Relaxed structures: MgZr3N

In MgZr3N, every N atom was replaced by C, P or As. Each began in the structure of MgZr3N, and the atoms and the lattice relaxed within its symmetry.

MgZr3N (Pm-3m), relaxed in PBEsol (VASP):
{"group": "Pm-3m", "cell": {"a": 4.481}, "sites": [["Mg", "1a", 0, 0, 0], ["N", "1b", 0.5, 0.5, 0.5], ["Zr", "3c", 0, 0.5, 0.5]]}

MgZr3N (Pm-3m), relaxed in AM05 (Quantum ESPRESSO):
{"group": "Pm-3m", "cell": {"a": 4.482}, "sites": [["Mg", "1a", 0, 0, 0], ["N", "1b", 0.5, 0.5, 0.5], ["Zr", "3c", 0, 0.5, 0.5]]}

MgZr3N (Pm-3m), relaxed in MS1 (VASP):
{"group": "Pm-3m", "cell": {"a": 4.517}, "sites": [["Mg", "1a", 0, 0, 0], ["N", "1b", 0.5, 0.5, 0.5], ["Zr", "3c", 0, 0.5, 0.5]]}

MgZr3N (Pm-3m), relaxed in SCAN (VASP):
{"group": "Pm-3m", "cell": {"a": 4.51}, "sites": [["Mg", "1a", 0, 0, 0], ["N", "1b", 0.5, 0.5, 0.5], ["Zr", "3c", 0, 0.5, 0.5]]}

MgZr3N (Pm-3m), relaxed in HSE06 (VASP):
{"group": "Pm-3m", "cell": {"a": 4.5}, "sites": [["Mg", "1a", 0, 0, 0], ["N", "1b", 0.5, 0.5, 0.5], ["Zr", "3c", 0, 0.5, 0.5]]}

MgZr3N (Pm-3m), relaxed in vdW-DF-cx (SIESTA):
{"group": "Pm-3m", "cell": {"a": 4.501}, "sites": [["Mg", "1a", 0, 0, 0], ["N", "1b", 0.5, 0.5, 0.5], ["Zr", "3c", 0, 0.5, 0.5]]}

MgZr3C (Pm-3m), relaxed in PBEsol (VASP):
{"group": "Pm-3m", "cell": {"a": 4.557}, "sites": [["C", "1b", 0.5, 0.5, 0.5], ["Mg", "1a", 0, 0, 0], ["Zr", "3c", 0, 0.5, 0.5]]}

MgZr3C (Pm-3m), relaxed in MS1 (VASP):
{"group": "Pm-3m", "cell": {"a": 4.594}, "sites": [["C", "1b", 0.5, 0.5, 0.5], ["Mg", "1a", 0, 0, 0], ["Zr", "3c", 0, 0.5, 0.5]]}

MgZr3C (Pm-3m), relaxed in SCAN (VASP):
{"group": "Pm-3m", "cell": {"a": 4.588}, "sites": [["C", "1b", 0.5, 0.5, 0.5], ["Mg", "1a", 0, 0, 0], ["Zr", "3c", 0, 0.5, 0.5]]}

MgZr3P (Pm-3m), unstable to distortion according to a learned potential, relaxed in PBEsol (VASP):
{"group": "Pm-3m", "cell": {"a": 4.87}, "sites": [["Mg", "1a", 0, 0, 0], ["P", "1b", 0.5, 0.5, 0.5], ["Zr", "3c", 0, 0.5, 0.5]]}

MgZr3P (Pm-3m), unstable to distortion according to a learned potential, relaxed in MS1 (VASP):
{"group": "Pm-3m", "cell": {"a": 4.906}, "sites": [["Mg", "1a", 0, 0, 0], ["P", "1b", 0.5, 0.5, 0.5], ["Zr", "3c", 0, 0.5, 0.5]]}

MgZr3P (Pm-3m), unstable to distortion according to a learned potential, relaxed in SCAN (VASP):
{"group": "Pm-3m", "cell": {"a": 4.901}, "sites": [["Mg", "1a", 0, 0, 0], ["P", "1b", 0.5, 0.5, 0.5], ["Zr", "3c", 0, 0.5, 0.5]]}

MgZr3As (Pm-3m), unstable to distortion according to a learned potential, relaxed in PBEsol (VASP):
{"group": "Pm-3m", "cell": {"a": 4.991}, "sites": [["As", "1b", 0.5, 0.5, 0.5], ["Mg", "1a", 0, 0, 0], ["Zr", "3c", 0, 0.5, 0.5]]}

MgZr3As (Pm-3m), unstable to distortion according to a learned potential, relaxed in AM05 (Quantum ESPRESSO):
{"group": "Pm-3m", "cell": {"a": 4.991}, "sites": [["As", "1b", 0.5, 0.5, 0.5], ["Mg", "1a", 0, 0, 0], ["Zr", "3c", 0, 0.5, 0.5]]}

MgZr3As (Pm-3m), unstable to distortion according to a learned potential, relaxed in MS1 (VASP):
{"group": "Pm-3m", "cell": {"a": 5.02}, "sites": [["As", "1b", 0.5, 0.5, 0.5], ["Mg", "1a", 0, 0, 0], ["Zr", "3c", 0, 0.5, 0.5]]}

MgZr3As (Pm-3m), unstable to distortion according to a learned potential, relaxed in SCAN (VASP):
{"group": "Pm-3m", "cell": {"a": 5.013}, "sites": [["As", "1b", 0.5, 0.5, 0.5], ["Mg", "1a", 0, 0, 0], ["Zr", "3c", 0, 0.5, 0.5]]}

MgZr3As (Pm-3m), unstable to distortion according to a learned potential, relaxed in HSE06 (VASP):
{"group": "Pm-3m", "cell": {"a": 5.005}, "sites": [["As", "1b", 0.5, 0.5, 0.5], ["Mg", "1a", 0, 0, 0], ["Zr", "3c", 0, 0.5, 0.5]]}

MgZr3As (Pm-3m), unstable to distortion according to a learned potential, relaxed in vdW-DF-cx (SIESTA):
{"group": "Pm-3m", "cell": {"a": 5.014}, "sites": [["As", "1b", 0.5, 0.5, 0.5], ["Mg", "1a", 0, 0, 0], ["Zr", "3c", 0, 0.5, 0.5]]}
